Relaxed structures from a DFT study of Si on W's site in free-standing monolayer 2H-WS2

They can include metastable forms and reference structures, such as a clean host or a free molecule. Learned potentials proposed many of the starting structures, and made any amorphous part.

A slab (S72SiW35, charge +1, net moment 1 μB), relaxed in HSE06:
108
Lattice="18.9535 0 0 -9.4768 16.4142 0 0 0 19" pbc="T T F"
S 6.327 1.826 7.94
S 9.477 1.825 7.938
S 12.628 1.825 7.939
S -1.582 4.591 7.921
S 1.584 4.592 7.921
S 4.745 4.566 7.94
S 7.9 4.561 7.941
S 11.055 4.561 7.94
S 14.21 4.566 7.94
S -3.161 7.302 7.939
S 0 7.304 7.943
S 3.162 7.302 7.94
S 6.319 7.295 7.938
S 9.477 7.294 7.941
S 12.635 7.295 7.938
S -4.735 10.026 7.94
S -1.578 10.032 7.938
S 1.578 10.032 7.938
S 4.735 10.026 7.94
S 7.895 10.023 7.94
S 11.059 10.024 7.941
S -6.292 12.749 7.923
S 6.292 12.748 7.923
S -3.152 12.763 7.944
S 0 12.765 7.938
S 3.151 12.762 7.943
S -4.708 15.49 7.922
S -1.573 15.502 7.94
S 1.573 15.502 7.94
S 4.709 15.489 7.923
S 0.003 1.795 8.018
S 3.165 1.827 7.952
S 15.791 1.828 7.951
S 9.479 12.761 7.952
S -7.92 15.518 8.018
S 7.919 15.514 8.016
Si 0.002 0.001 9.5
W 9.477 0.003 9.499
W 4.75 2.743 9.5
W 7.903 2.736 9.499
W 11.053 2.736 9.499
W 14.204 2.742 9.499
W -1.612 2.814 9.5
W 1.612 2.815 9.5
W -3.159 5.48 9.499
W 0.001 5.476 9.499
W 3.161 5.48 9.499
W 6.321 5.476 9.499
W 9.477 5.472 9.499
W 12.634 5.476 9.499
W -1.582 8.213 9.499
W 1.582 8.213 9.499
W 4.741 8.206 9.499
W 7.895 8.204 9.499
W 11.059 8.204 9.499
W 14.213 8.206 9.499
W -6.311 10.939 9.5
W -3.155 10.938 9.499
W 0 10.943 9.499
W 3.155 10.938 9.499
W 6.312 10.938 9.5
W 9.476 10.93 9.5
W -7.846 13.611 9.501
W 7.846 13.614 9.5
W -4.735 13.678 9.5
W -1.573 13.678 9.5
W 1.573 13.678 9.499
W 4.733 13.676 9.499
W -6.232 16.403 9.501
W -3.15 16.411 9.5
W 3.151 16.412 9.499
W 6.237 16.403 9.499
S 0.002 1.797 10.983
S 3.165 1.828 11.047
S 15.791 1.828 11.047
S 9.478 12.761 11.049
S -7.921 15.519 10.983
S 7.919 15.515 10.983
S 6.327 1.826 11.059
S 9.478 1.825 11.06
S 12.628 1.825 11.059
S -1.582 4.592 11.077
S 1.584 4.593 11.077
S 4.745 4.567 11.059
S 7.9 4.561 11.058
S 11.055 4.561 11.058
S 14.21 4.566 11.058
S -3.161 7.301 11.058
S 0 7.304 11.055
S 3.162 7.302 11.059
S 6.319 7.295 11.061
S 9.478 7.294 11.058
S 12.635 7.295 11.061
S -4.734 10.026 11.059
S -1.578 10.032 11.06
S 1.578 10.032 11.06
S 4.735 10.026 11.059
S 7.894 10.023 11.06
S 11.059 10.024 11.059
S -6.291 12.749 11.078
S 6.292 12.748 11.076
S -3.151 12.763 11.056
S 0 12.765 11.06
S 3.15 12.762 11.056
S -4.708 15.49 11.079
S -1.572 15.502 11.059
S 1.573 15.502 11.059
S 4.709 15.489 11.076

A slab (S72SiW35, charge +1, net moment 1 μB), relaxed in HSE06:
108
Lattice="18.9535 0 0 -9.4768 16.4142 0 0 0 19" pbc="T T F"
S 6.326 1.825 7.94
S 9.477 1.825 7.937
S 12.628 1.825 7.939
S -1.582 4.592 7.922
S 1.583 4.591 7.923
S 4.744 4.565 7.939
S 7.899 4.56 7.94
S 11.055 4.56 7.94
S 14.21 4.566 7.939
S -3.161 7.302 7.939
S 0 7.305 7.942
S 3.162 7.301 7.939
S 6.319 7.294 7.938
S 9.477 7.293 7.94
S 12.635 7.295 7.938
S -4.734 10.026 7.94
S -1.578 10.032 7.938
S 1.578 10.032 7.938
S 4.735 10.025 7.94
S 7.895 10.023 7.94
S 11.059 10.023 7.94
S -6.291 12.748 7.922
S 6.292 12.747 7.921
S -3.152 12.763 7.944
S 0 12.765 7.938
S 3.151 12.762 7.943
S -4.71 15.489 7.922
S -1.573 15.502 7.94
S 1.573 15.502 7.939
S 4.71 15.489 7.921
S 0.001 1.798 8.017
S 3.165 1.825 7.951
S 15.79 1.826 7.95
S 9.478 12.76 7.953
S -7.922 15.514 8.018
S 7.924 15.514 8.017
W 9.477 0.003 9.499
W 4.749 2.743 9.5
W 7.902 2.735 9.499
W 11.052 2.735 9.499
W 14.205 2.743 9.498
W -1.609 2.812 9.499
W 1.61 2.812 9.5
W -3.16 5.48 9.498
W 0 5.478 9.499
W 3.161 5.48 9.499
W 6.32 5.475 9.499
W 9.477 5.471 9.499
W 12.634 5.475 9.499
W -1.581 8.213 9.499
W 1.582 8.213 9.499
W 4.741 8.205 9.499
W 7.895 8.203 9.499
W 11.059 8.203 9.499
W 14.213 8.206 9.499
W -6.311 10.938 9.5
W -3.155 10.938 9.499
W 0 10.943 9.499
W 3.155 10.937 9.499
W 6.311 10.937 9.5
W 9.477 10.93 9.5
W -7.844 13.611 9.501
W 7.845 13.611 9.5
W -4.735 13.676 9.5
W -1.573 13.678 9.499
W 1.573 13.678 9.499
W 4.735 13.676 9.499
Si -9.476 16.412 9.5
W -6.234 16.404 9.501
W -3.152 16.41 9.5
W 3.152 16.41 9.499
W 6.234 16.404 9.499
S 0.001 1.8 10.984
S 3.165 1.826 11.049
S 15.789 1.826 11.047
S 9.477 12.76 11.048
S -7.922 15.515 10.983
S 7.923 15.515 10.982
S 6.326 1.826 11.059
S 9.477 1.825 11.06
S 12.628 1.825 11.058
S -1.582 4.592 11.075
S 1.583 4.592 11.076
S 4.744 4.566 11.059
S 7.9 4.56 11.058
S 11.055 4.56 11.057
S 14.21 4.566 11.058
S -3.161 7.301 11.058
S 0 7.305 11.055
S 3.162 7.301 11.059
S 6.319 7.294 11.061
S 9.477 7.293 11.058
S 12.635 7.294 11.06
S -4.734 10.025 11.059
S -1.577 10.032 11.06
S 1.578 10.032 11.06
S 4.734 10.025 11.059
S 7.894 10.022 11.059
S 11.059 10.022 11.059
S -6.291 12.747 11.079
S 6.291 12.747 11.078
S -3.151 12.762 11.056
S 0 12.765 11.06
S 3.151 12.762 11.055
S -4.709 15.489 11.078
S -1.572 15.502 11.059
S 1.573 15.502 11.059
S 4.71 15.489 11.076

A slab (S72SiW35, net moment 2 μB), relaxed in HSE06:
108
Lattice="18.9535 0 0 -9.4768 16.4142 0 0 0 19" pbc="T T F"
S -0.013 1.914 7.774
S 3.222 1.86 7.811
S 1.6 4.602 7.845
S -7.825 15.446 7.773
S -4.692 15.499 7.845
S 6.356 1.831 7.88
S 9.496 1.825 7.916
S 12.64 1.812 7.946
S 14.209 4.546 7.928
S -1.596 4.608 7.862
S 4.764 4.589 7.88
S 7.916 4.57 7.907
S 11.064 4.558 7.927
S -3.166 7.302 7.908
S 0.003 7.314 7.893
S 3.169 7.316 7.897
S 6.329 7.312 7.916
S 9.479 7.302 7.927
S 12.633 7.294 7.92
S -4.737 10.022 7.908
S -1.576 10.033 7.903
S 1.585 10.041 7.915
S 4.739 10.042 7.936
S 7.889 10.041 7.946
S 11.042 10.033 7.928
S -6.285 12.728 7.862
S -3.141 12.76 7.893
S 0.011 12.766 7.915
S -1.557 15.501 7.897
S 1.59 15.498 7.936
S 15.776 1.761 7.979
S 3.166 12.771 7.955
S 6.312 12.791 7.996
S 9.413 12.782 7.979
S 4.756 15.485 7.996
S 8.034 15.581 8.245
Si 0.4 0.231 9.14
W 3.212 0.041 9.364
W 6.328 0 9.436
W 4.762 2.749 9.418
W -1.605 2.811 9.42
W 1.641 2.761 9.364
W 0.008 5.473 9.429
W 3.164 5.48 9.436
W -7.845 13.619 9.419
W -4.734 13.685 9.429
W 9.474 0.001 9.476
W 7.909 2.742 9.46
W 11.058 2.736 9.49
W 14.21 2.734 9.505
W -3.154 5.479 9.465
W 6.329 5.479 9.46
W 9.482 5.475 9.479
W 12.64 5.475 9.484
W -4.738 8.208 9.473
W -1.579 8.211 9.46
W 1.583 8.208 9.46
W 4.737 8.204 9.476
W 7.899 8.209 9.49
W 11.061 8.209 9.484
W -6.309 10.943 9.465
W -3.156 10.942 9.46
W -0.004 10.941 9.471
W 3.149 10.935 9.495
W 6.304 10.932 9.517
W 9.472 10.939 9.505
W -1.577 13.681 9.46
W 1.568 13.674 9.495
W 3.142 16.409 9.517
W 7.834 13.639 9.633
W 4.715 13.665 9.553
W 6.252 16.379 9.633
S -0.026 1.698 10.798
S -8.019 15.543 10.798
S 3.17 1.83 10.953
S 6.315 1.826 10.996
S 9.467 1.826 11.034
S 1.585 4.53 10.975
S -1.555 4.577 11.013
S 4.739 4.556 10.996
S 7.896 4.559 11.026
S 11.058 4.565 11.042
S 14.224 4.575 11.042
S -3.151 7.299 11.025
S 0.005 7.283 11.005
S 3.153 7.279 11.018
S 6.315 7.286 11.034
S 9.482 7.294 11.042
S 12.643 7.3 11.04
S -4.731 10.036 11.025
S -1.584 10.028 11.024
S 1.563 10.015 11.035
S 11.073 10.031 11.042
S -6.291 12.779 11.013
S -3.167 12.777 11.005
S -0.022 12.76 11.035
S -4.762 15.522 10.975
S -1.596 15.505 11.018
S 12.624 1.832 11.064
S 15.821 1.866 11.063
S 4.718 10.004 11.055
S 7.898 10.017 11.064
S 3.115 12.741 11.075
S 6.252 12.7 11.134
S 9.526 12.769 11.063
S 1.546 15.499 11.055
S 4.647 15.479 11.134
S 7.735 15.409 11.227

A slab (S72SiW35), relaxed in HSE06:
108
Lattice="18.9535 0 0 -9.4768 16.4142 0 0 0 19" pbc="T T F"
S -0.013 1.913 7.773
S 3.222 1.859 7.809
S 1.6 4.602 7.842
S -7.826 15.446 7.773
S -4.691 15.498 7.843
S 6.356 1.831 7.877
S 9.496 1.825 7.914
S 12.64 1.812 7.945
S 14.209 4.546 7.926
S -1.597 4.607 7.861
S 4.764 4.589 7.877
S 7.916 4.57 7.905
S 11.064 4.558 7.925
S -3.166 7.301 7.906
S 0.003 7.314 7.891
S 3.169 7.316 7.894
S 6.329 7.311 7.914
S 9.48 7.302 7.925
S 12.633 7.294 7.918
S -4.736 10.021 7.906
S -1.575 10.033 7.901
S 1.585 10.041 7.913
S 4.74 10.042 7.934
S 7.889 10.04 7.944
S 11.042 10.033 7.925
S -6.285 12.728 7.86
S -3.141 12.76 7.891
S 0.012 12.766 7.914
S -1.556 15.501 7.895
S 1.59 15.497 7.935
S 15.775 1.761 7.977
S 3.167 12.771 7.953
S 6.312 12.79 7.995
S 9.413 12.781 7.977
S 4.756 15.485 7.996
S 8.035 15.582 8.246
Si 0.401 0.231 9.142
W 3.212 0.039 9.363
W 6.328 -0.001 9.434
W 4.762 2.749 9.415
W -1.606 2.811 9.418
W 1.641 2.762 9.362
W 0.008 5.473 9.427
W 3.164 5.48 9.434
W -7.845 13.618 9.418
W -4.734 13.684 9.428
W 9.474 0 9.474
W 7.909 2.741 9.458
W 11.058 2.736 9.488
W 14.21 2.734 9.504
W -3.155 5.479 9.463
W 6.329 5.478 9.457
W 9.482 5.474 9.477
W 12.64 5.475 9.482
W -4.738 8.207 9.471
W -1.579 8.21 9.458
W 1.583 8.208 9.458
W 4.738 8.204 9.473
W 7.899 8.209 9.487
W 11.061 8.208 9.481
W -6.309 10.943 9.463
W -3.156 10.942 9.458
W -0.004 10.94 9.47
W 3.149 10.935 9.494
W 6.305 10.931 9.515
W 9.473 10.939 9.503
W -1.577 13.68 9.458
W 1.568 13.674 9.494
W 3.142 16.408 9.516
W 7.835 13.638 9.632
W 4.715 13.665 9.552
W 6.252 16.38 9.633
S -0.025 1.7 10.797
S -8.019 15.544 10.796
S 3.17 1.83 10.95
S 6.315 1.826 10.994
S 9.467 1.826 11.033
S 1.585 4.53 10.973
S -1.555 4.577 11.011
S 4.738 4.556 10.993
S 7.896 4.559 11.024
S 11.057 4.565 11.04
S 14.224 4.575 11.041
S -3.151 7.299 11.023
S 0.005 7.283 11.003
S 3.153 7.279 11.016
S 6.315 7.285 11.032
S 9.482 7.293 11.04
S 12.643 7.299 11.038
S -4.731 10.035 11.023
S -1.584 10.028 11.022
S 1.563 10.015 11.034
S 11.073 10.031 11.04
S -6.29 12.779 11.011
S -3.167 12.777 11.004
S -0.022 12.76 11.034
S -4.761 15.522 10.974
S -1.596 15.505 11.016
S 12.624 1.832 11.063
S 15.82 1.865 11.063
S 4.718 10.003 11.053
S 7.898 10.016 11.062
S 3.115 12.741 11.073
S 6.252 12.699 11.132
S 9.525 12.768 11.062
S 1.545 15.498 11.054
S 4.647 15.478 11.133
S 7.736 15.408 11.227

A slab (S72SiW35, charge -1, net moment 1 μB), relaxed in r2SCAN+rVV10:
108
Lattice="19.0199 0 0 -9.5099 16.4717 0 0 0 19" pbc="T T F"
S -0.019 1.895 7.778
S 3.22 1.859 7.812
S 1.597 4.606 7.841
S -7.835 15.49 7.779
S -4.697 15.545 7.838
S 6.374 1.835 7.873
S 9.525 1.83 7.908
S 12.673 1.817 7.935
S 15.8 1.784 7.934
S -1.605 4.602 7.86
S 4.774 4.6 7.874
S 7.938 4.586 7.899
S 11.097 4.577 7.915
S 14.256 4.573 7.915
S -3.174 7.326 7.897
S 0.001 7.331 7.887
S 3.177 7.335 7.891
S 6.348 7.338 7.908
S 9.51 7.333 7.918
S 12.676 7.325 7.911
S -4.749 10.055 7.901
S -1.577 10.065 7.896
S 1.592 10.073 7.907
S 4.757 10.08 7.928
S 7.92 10.084 7.938
S 11.08 10.076 7.922
S -6.296 12.768 7.857
S -3.144 12.799 7.886
S 0.016 12.807 7.908
S 3.179 12.817 7.945
S 1.597 15.549 7.924
S -1.557 15.552 7.889
S 6.342 12.848 7.988
S 9.45 12.843 7.981
S 4.773 15.547 7.984
S 8.073 15.662 8.25
Si 0.411 0.217 9.16
W 3.24 0.024 9.368
W 1.628 2.765 9.369
W 4.773 2.753 9.416
W 17.371 2.781 9.416
W 0.003 5.483 9.427
W 3.168 5.492 9.435
W -7.856 13.66 9.425
W -4.738 13.726 9.429
W -3.154 16.467 9.434
W 7.932 2.749 9.456
W 11.091 2.749 9.482
W 14.254 2.748 9.49
W -3.162 5.501 9.458
W 6.346 5.498 9.456
W 9.512 5.496 9.473
W 12.678 5.498 9.475
W -4.75 8.235 9.468
W -1.585 8.236 9.456
W 1.586 8.234 9.457
W 4.752 8.233 9.471
W 7.924 8.243 9.484
W 11.099 8.243 9.479
W -6.324 10.98 9.464
W -3.161 10.976 9.457
W 0 10.976 9.468
W 3.16 10.975 9.491
W 6.328 10.977 9.51
W 9.506 10.988 9.505
W -1.576 13.725 9.457
W 1.576 13.723 9.491
W 4.734 13.717 9.545
W 0.001 16.469 9.471
W 3.152 16.46 9.51
W 15.794 0.022 9.597
W 7.859 13.714 9.639
S -0.041 1.671 10.798
S -7.995 15.581 10.816
S 3.175 1.831 10.954
S 6.336 1.83 10.997
S 9.499 1.832 11.032
S 1.58 4.539 10.981
S -1.568 4.573 11.005
S 4.751 4.568 10.997
S 7.921 4.575 11.024
S 11.093 4.583 11.039
S 14.269 4.595 11.034
S -3.161 7.321 11.026
S 0.002 7.302 11.006
S 3.162 7.302 11.018
S 6.335 7.313 11.033
S 9.513 7.323 11.04
S 12.686 7.326 11.037
S 1.571 10.048 11.036
S -4.742 10.066 11.027
S -1.585 10.059 11.025
S 11.112 10.07 11.043
S -6.298 12.816 11.021
S -3.167 12.815 11.009
S -0.016 12.802 11.036
S -4.762 15.568 10.983
S -1.595 15.556 11.019
S 12.664 1.84 11.056
S 15.848 1.884 11.063
S 4.736 10.042 11.053
S 7.925 10.059 11.063
S 3.131 12.791 11.073
S 6.272 12.752 11.131
S 9.559 12.824 11.068
S 1.557 15.552 11.056
S 4.689 15.551 11.12
S 7.782 15.473 11.222

A slab (S72SiW35, charge -1, net moment 1 μB), relaxed in r2SCAN+rVV10:
108
Lattice="19.0199 0 0 -9.5099 16.4717 0 0 0 19" pbc="T T F"
S 3.192 1.845 7.934
S 6.351 1.828 7.939
S 9.514 1.827 7.937
S 12.684 1.826 7.938
S -1.578 4.617 7.915
S 1.593 4.6 7.924
S 4.76 4.586 7.939
S 7.93 4.575 7.938
S 11.101 4.572 7.94
S 14.271 4.575 7.939
S -3.169 7.329 7.938
S 0.004 7.334 7.939
S 3.172 7.33 7.934
S 6.341 7.32 7.937
S 9.513 7.317 7.937
S 12.685 7.319 7.937
S -4.751 10.066 7.936
S -1.585 10.07 7.935
S 1.581 10.068 7.936
S 4.748 10.061 7.934
S 7.919 10.057 7.939
S 11.103 10.058 7.939
S -6.332 12.806 7.926
S -3.17 12.811 7.941
S -0.003 12.809 7.935
S 3.161 12.802 7.939
S 6.324 12.793 7.924
S 9.509 12.784 7.933
S 4.723 15.531 7.915
S -4.746 15.553 7.925
S -1.583 15.553 7.936
S 1.578 15.552 7.938
S 0.004 1.812 8.019
S 15.868 1.82 7.958
S -7.979 15.589 8.018
S 7.942 15.563 8.018
W 3.224 0.028 9.499
W 7.933 2.744 9.5
W 11.099 2.739 9.5
W 14.268 2.744 9.5
W -1.591 2.84 9.5
W 1.648 2.797 9.499
W 4.767 2.752 9.499
W -3.162 5.5 9.5
W 0.004 5.503 9.5
W 3.167 5.509 9.5
W 6.346 5.493 9.5
W 9.514 5.488 9.5
W 12.687 5.49 9.5
W -4.753 8.239 9.5
W -1.584 8.246 9.501
W 1.589 8.244 9.5
W 4.754 8.237 9.5
W 7.926 8.23 9.499
W 11.1 8.229 9.5
W -6.328 10.984 9.499
W -3.168 10.979 9.5
W -0.002 10.983 9.5
W 3.165 10.974 9.5
W 6.323 10.975 9.499
W 9.51 10.967 9.499
W 7.913 13.647 9.499
W -4.758 13.728 9.499
W -1.582 13.726 9.5
W 1.578 13.721 9.5
W 4.746 13.717 9.499
W 11.097 13.666 9.499
W 6.256 16.43 9.499
Si -9.482 16.456 9.498
W -3.166 16.46 9.5
W -0.002 16.469 9.5
W 3.166 16.46 9.5
S 0.004 1.811 10.98
S 15.868 1.819 11.042
S -7.98 15.589 10.979
S 7.943 15.563 10.979
S 3.192 1.844 11.065
S 6.351 1.828 11.06
S 9.514 1.827 11.063
S 12.684 1.826 11.062
S -1.578 4.617 11.085
S 1.593 4.599 11.075
S 4.76 4.585 11.06
S 7.93 4.575 11.062
S 11.101 4.572 11.06
S 14.271 4.575 11.062
S -3.169 7.329 11.062
S 0.004 7.334 11.062
S 3.172 7.33 11.066
S 6.341 7.32 11.062
S 9.513 7.318 11.062
S 12.684 7.319 11.063
S -4.752 10.067 11.064
S -1.585 10.07 11.066
S 1.582 10.069 11.065
S 4.749 10.061 11.066
S 7.919 10.057 11.06
S 11.102 10.058 11.059
S -6.333 12.807 11.073
S -3.17 12.812 11.059
S -0.003 12.81 11.065
S 3.161 12.802 11.061
S 6.324 12.793 11.074
S 9.509 12.785 11.065
S 4.723 15.53 11.084
S -4.747 15.553 11.073
S -1.584 15.554 11.064
S 1.578 15.552 11.062

A slab (S72SiW35, charge -1, net moment 1 μB), relaxed in HSE06:
108
Lattice="18.9535 0 0 -9.4768 16.4142 0 0 0 19" pbc="T T F"
S -0.017 1.88 7.796
S 3.21 1.854 7.827
S -7.81 15.442 7.799
S -4.681 15.492 7.85
S 6.351 1.829 7.884
S 9.49 1.825 7.917
S 12.626 1.812 7.942
S 15.741 1.782 7.939
S -1.599 4.584 7.868
S 1.592 4.588 7.852
S 4.757 4.584 7.886
S 7.91 4.571 7.909
S 11.057 4.562 7.923
S 14.205 4.559 7.922
S -3.162 7.301 7.904
S 0.002 7.304 7.896
S 3.165 7.309 7.9
S 6.326 7.312 7.917
S 9.477 7.308 7.926
S 12.632 7.3 7.919
S -4.731 10.021 7.909
S -1.571 10.03 7.904
S 1.586 10.037 7.916
S 4.739 10.043 7.936
S 7.892 10.048 7.945
S 11.042 10.042 7.93
S -6.272 12.725 7.865
S -3.133 12.756 7.895
S 0.015 12.763 7.917
S -1.552 15.498 7.899
S 1.589 15.496 7.932
S 3.167 12.773 7.952
S 6.316 12.799 7.991
S 9.417 12.799 7.988
S 4.751 15.495 7.989
S 8.034 15.602 8.241
Si 0.377 0.197 9.174
W 3.232 0.028 9.377
W 4.757 2.745 9.424
W 1.626 2.755 9.378
W 17.309 2.768 9.42
W 0.003 5.462 9.432
W 3.156 5.473 9.441
W -7.823 13.613 9.429
W -4.721 13.678 9.435
W -3.142 16.41 9.441
W 9.477 -0.001 9.476
W 7.905 2.741 9.461
W 11.051 2.741 9.486
W 14.201 2.741 9.492
W -3.151 5.483 9.461
W 6.324 5.479 9.461
W 9.479 5.478 9.477
W 12.633 5.48 9.478
W -4.733 8.207 9.471
W -1.579 8.207 9.46
W 1.58 8.205 9.461
W 4.735 8.205 9.475
W 7.896 8.214 9.488
W 11.06 8.215 9.482
W -6.301 10.942 9.467
W -3.15 10.939 9.461
W 0 10.938 9.472
W 3.149 10.937 9.494
W 6.305 10.938 9.513
W 9.473 10.948 9.507
W -1.57 13.677 9.462
W 1.57 13.676 9.494
W 4.718 13.67 9.546
W 3.139 16.405 9.512
W 15.736 0.028 9.594
W 7.828 13.663 9.635
S -0.039 1.659 10.797
S -7.968 15.53 10.815
S 3.167 1.827 10.959
S 6.315 1.824 10.999
S 9.466 1.827 11.033
S 1.575 4.525 10.983
S -1.564 4.555 11.004
S 4.735 4.554 10.999
S 7.893 4.561 11.025
S 11.055 4.569 11.039
S 14.219 4.58 11.032
S -3.15 7.295 11.025
S 0.002 7.275 11.005
S 3.15 7.277 11.018
S 6.313 7.289 11.033
S 9.48 7.299 11.039
S 12.642 7.302 11.036
S -4.725 10.03 11.026
S -1.579 10.024 11.025
S 1.566 10.013 11.036
S 11.073 10.036 11.042
S -6.275 12.77 11.022
S -3.156 12.771 11.01
S -0.015 12.758 11.036
S -4.743 15.514 10.986
S -1.588 15.502 11.021
S 12.619 1.835 11.054
S 15.79 1.88 11.06
S 4.72 10.008 11.052
S 7.897 10.025 11.061
S 3.121 12.747 11.071
S 6.249 12.709 11.127
S 9.525 12.781 11.062
S 1.552 15.499 11.056
S 4.676 15.499 11.115
S 7.762 15.424 11.204

A slab (S72SiW35, charge -1, net moment 1 μB), relaxed in HSE06:
108
Lattice="18.9535 0 0 -9.4768 16.4142 0 0 0 19" pbc="T T F"
S 3.184 1.84 7.938
S 6.329 1.822 7.944
S 9.481 1.821 7.941
S 12.639 1.82 7.943
S -1.573 4.601 7.92
S 1.588 4.583 7.93
S 4.744 4.571 7.943
S 7.902 4.559 7.942
S 11.061 4.557 7.944
S 14.22 4.559 7.943
S -3.159 7.305 7.942
S 0.003 7.308 7.943
S 3.16 7.305 7.938
S 6.319 7.295 7.942
S 9.48 7.292 7.942
S 12.64 7.293 7.941
S -4.736 10.032 7.94
S -1.581 10.036 7.939
S 1.574 10.034 7.94
S 4.731 10.025 7.938
S 7.89 10.02 7.944
S 11.063 10.022 7.945
S 6.302 12.747 7.93
S 9.476 12.736 7.938
S -6.314 12.763 7.932
S -3.162 12.769 7.946
S -0.005 12.765 7.94
S 3.149 12.757 7.943
S -4.733 15.501 7.931
S -1.58 15.5 7.94
S 1.571 15.498 7.942
S 4.704 15.476 7.92
S 0.005 1.804 8.026
S 15.812 1.814 7.963
S -7.959 15.538 8.025
S 7.915 15.507 8.025
W 3.21 0.033 9.5
W 4.751 2.745 9.5
W 7.906 2.735 9.5
W 11.06 2.73 9.5
W 14.216 2.735 9.5
W -1.586 2.829 9.5
W 1.644 2.783 9.5
W -3.153 5.482 9.5
W 0.004 5.485 9.5
W 3.157 5.491 9.5
W 6.324 5.474 9.5
W 9.481 5.469 9.5
W 12.642 5.471 9.5
W -4.738 8.211 9.5
W -1.579 8.217 9.5
W 1.583 8.215 9.5
W 4.736 8.208 9.5
W 7.897 8.2 9.5
W 11.061 8.2 9.5
W -6.307 10.946 9.5
W -3.159 10.942 9.5
W -0.004 10.945 9.5
W 3.153 10.936 9.5
W 6.3 10.934 9.5
W 9.475 10.927 9.5
W 7.888 13.599 9.5
W 11.053 13.617 9.5
W -4.745 13.683 9.5
W -1.579 13.679 9.5
W 1.571 13.673 9.5
W 4.728 13.668 9.5
Si -9.449 16.398 9.499
W -3.156 16.404 9.5
W -0.003 16.412 9.5
W 3.152 16.404 9.5
W 6.234 16.373 9.5
S 0.005 1.805 10.975
S 15.812 1.814 11.037
S -7.959 15.539 10.974
S 7.916 15.508 10.973
S 3.185 1.84 11.062
S 6.329 1.822 11.055
S 9.48 1.821 11.058
S 12.638 1.82 11.057
S -1.574 4.602 11.08
S 1.588 4.583 11.069
S 4.744 4.571 11.056
S 7.902 4.559 11.057
S 11.061 4.557 11.055
S 14.22 4.559 11.057
S -3.159 7.305 11.057
S 0.003 7.308 11.056
S 3.16 7.305 11.061
S 6.319 7.295 11.058
S 9.48 7.291 11.057
S 12.64 7.293 11.058
S -4.736 10.032 11.059
S -1.581 10.036 11.06
S 1.574 10.034 11.059
S 4.73 10.025 11.061
S 7.89 10.02 11.056
S 11.063 10.022 11.055
S 6.302 12.747 11.069
S 9.475 12.736 11.062
S -6.314 12.763 11.069
S -3.162 12.769 11.054
S -0.005 12.765 11.06
S 3.149 12.757 11.057
S -4.733 15.501 11.068
S -1.58 15.5 11.059
S 1.571 15.498 11.057
S 4.704 15.476 11.08

A slab (S72SiW35, charge -2), relaxed in r2SCAN+rVV10:
108
Lattice="19.0199 0 0 -9.5099 16.4717 0 0 0 19" pbc="T T F"
S 3.183 1.837 7.941
S 6.345 1.825 7.941
S 9.509 1.827 7.939
S 12.674 1.825 7.94
S 15.837 1.837 7.94
S -1.585 4.597 7.923
S 1.585 4.596 7.924
S 4.754 4.582 7.941
S 7.924 4.574 7.94
S 11.095 4.574 7.939
S 14.266 4.582 7.94
S -3.168 7.328 7.936
S 0 7.328 7.94
S 3.168 7.327 7.936
S 6.337 7.321 7.939
S 9.51 7.321 7.94
S 12.682 7.322 7.939
S -4.748 10.064 7.936
S -1.582 10.067 7.936
S 1.582 10.067 7.935
S 4.747 10.063 7.936
S 7.918 10.062 7.941
S 11.102 10.062 7.941
S -6.321 12.8 7.924
S -3.164 12.807 7.94
S -0.001 12.807 7.935
S 3.162 12.806 7.939
S 6.321 12.8 7.923
S 9.51 12.795 7.94
S -4.737 15.545 7.924
S 4.736 15.545 7.922
S -1.581 15.55 7.936
S 1.579 15.55 7.935
S 0 1.79 8.028
S -7.959 15.575 8.027
S 7.958 15.575 8.026
Si 0 -0.001 9.5
W 3.239 0.014 9.501
W 15.78 0.013 9.499
W 4.76 2.748 9.501
W 7.927 2.742 9.501
W 11.092 2.742 9.5
W 14.259 2.747 9.499
W 1.632 2.797 9.501
W 17.388 2.798 9.5
W -3.16 5.505 9.5
W 0 5.497 9.5
W 3.159 5.504 9.501
W 6.339 5.493 9.501
W 9.51 5.49 9.5
W 12.68 5.493 9.5
W -4.751 8.238 9.5
W -1.586 8.243 9.5
W 1.585 8.243 9.5
W 4.75 8.238 9.5
W 7.921 8.234 9.5
W 11.098 8.234 9.5
W -6.322 10.982 9.501
W -3.164 10.976 9.501
W 0 10.98 9.5
W 3.163 10.976 9.5
W 6.322 10.982 9.5
W 9.51 10.974 9.5
W -4.749 13.722 9.501
W -1.579 13.722 9.5
W 1.578 13.722 9.5
W 4.748 13.722 9.499
W 7.902 13.658 9.5
W 11.117 13.658 9.501
W -3.163 16.455 9.501
W -0.001 16.466 9.5
W 3.162 16.455 9.499
S -0.001 1.791 10.974
S -7.959 15.575 10.974
S 7.958 15.576 10.972
S 3.183 1.837 11.061
S 6.346 1.825 11.06
S 9.51 1.827 11.062
S 12.674 1.825 11.059
S 15.837 1.836 11.059
S -1.585 4.597 11.077
S 1.584 4.596 11.077
S 4.754 4.582 11.06
S 7.924 4.574 11.061
S 11.095 4.574 11.061
S 14.266 4.582 11.059
S -3.168 7.327 11.064
S 0 7.328 11.061
S 3.167 7.327 11.065
S 6.337 7.322 11.062
S 9.51 7.321 11.061
S 12.682 7.321 11.062
S -4.748 10.063 11.065
S -1.582 10.067 11.065
S 1.582 10.067 11.065
S 4.747 10.064 11.064
S 7.918 10.063 11.06
S 11.101 10.062 11.06
S -6.321 12.8 11.078
S -3.163 12.807 11.061
S 0 12.807 11.065
S 3.163 12.807 11.06
S 6.321 12.8 11.076
S 9.509 12.795 11.06
S -4.737 15.545 11.077
S 4.736 15.545 11.076
S -1.58 15.55 11.065
S 1.579 15.55 11.064
